Relaxed surfaces of Ba3HfTi2N6 (P4/nmm)

Miller indices refer to the conventional cell with roughly a = 4.0 Å, c = 24.5 Å. A slab's termination, or an adsorbate's site, needn't be the most stable one. Unless it was free, the lattice is the bulk crystal's, which may come from another functional.

A (001) slab (6 Ba, 2 Hf, 12 N and 4 Ti atoms), relaxed in RPBE:
24
Lattice="4.0709 0 0 0 4.0709 0 0 0 38.0937" pbc="T T F"
Ba 1.018 1.018 7.882
N 3.053 3.053 8.112
Ti 3.053 3.053 9.928
N 3.053 1.018 10.572
N 1.018 3.053 10.572
Ti 1.018 1.018 11.216
N 1.018 1.018 13.045
Ba 3.053 3.053 13.246
Ba 1.018 1.018 15.961
N 3.053 3.053 16.255
Hf 3.053 3.053 18.272
N 3.053 1.018 19.047
N 1.018 3.053 19.047
Hf 1.018 1.018 19.822
N 1.018 1.018 21.838
Ba 3.053 3.053 22.133
Ba 1.018 1.018 24.847
N 3.053 3.053 25.049
Ti 3.053 3.053 26.877
N 3.053 1.018 27.522
N 1.018 3.053 27.522
Ti 1.018 1.018 28.166
N 1.018 1.018 29.982
Ba 3.053 3.053 30.212

A (001) slab with C added as an adsorbate (12 Ba, 1 C, 4 Hf, 24 N and 8 Ti atoms, net moment 1.8 μB), relaxed in RPBE with the first 36 atoms held:
49
Lattice="4.0709 4.0709 0 -4.0709 4.0709 0 0 0 38.0937" pbc="T T F"
Ba 1.018 1.018 6.632
Ba 1.018 5.089 6.632
N -1.018 3.053 6.862
N 3.053 3.053 6.862
Ti -1.018 3.053 8.678
Ti 3.053 3.053 8.678
N -1.018 1.018 9.322
N -3.053 3.053 9.322
N 1.018 3.053 9.322
N -1.018 5.089 9.322
Ti 1.018 1.018 9.966
Ti 1.018 5.089 9.966
N 1.018 1.018 11.795
N 1.018 5.089 11.795
Ba -1.018 3.053 11.996
Ba 3.053 3.053 11.996
Ba 1.018 1.018 14.711
Ba 1.018 5.089 14.711
N -1.018 3.053 15.005
N 3.053 3.053 15.005
Hf -1.018 3.053 17.022
Hf 3.053 3.053 17.022
N -1.018 1.018 17.797
N -3.053 3.053 17.797
N 1.018 3.053 17.797
N -1.018 5.089 17.797
Hf 1.018 1.018 18.572
Hf 1.018 5.089 18.572
N 1.018 1.018 20.588
N 1.018 5.089 20.588
Ba -1.018 3.053 20.883
Ba 3.053 3.053 20.883
Ba 1.018 1.018 23.597
Ba 1.018 5.089 23.597
N -1.018 3.053 23.799
N 3.053 3.053 23.799
Ti -1.017 3.053 25.637
Ti 3.053 3.054 25.637
N 1.018 3.067 26.26
N -1.003 5.089 26.261
N 3.04 5.089 26.26
N 1.018 7.111 26.26
Ti 1.019 5.09 26.824
Ti 1.019 1.019 26.909
N 1.019 1.019 28.718
N 1.02 5.091 28.798
Ba -1.014 3.056 29.13
Ba -1.014 7.127 29.129
C 1.022 5.091 30.069
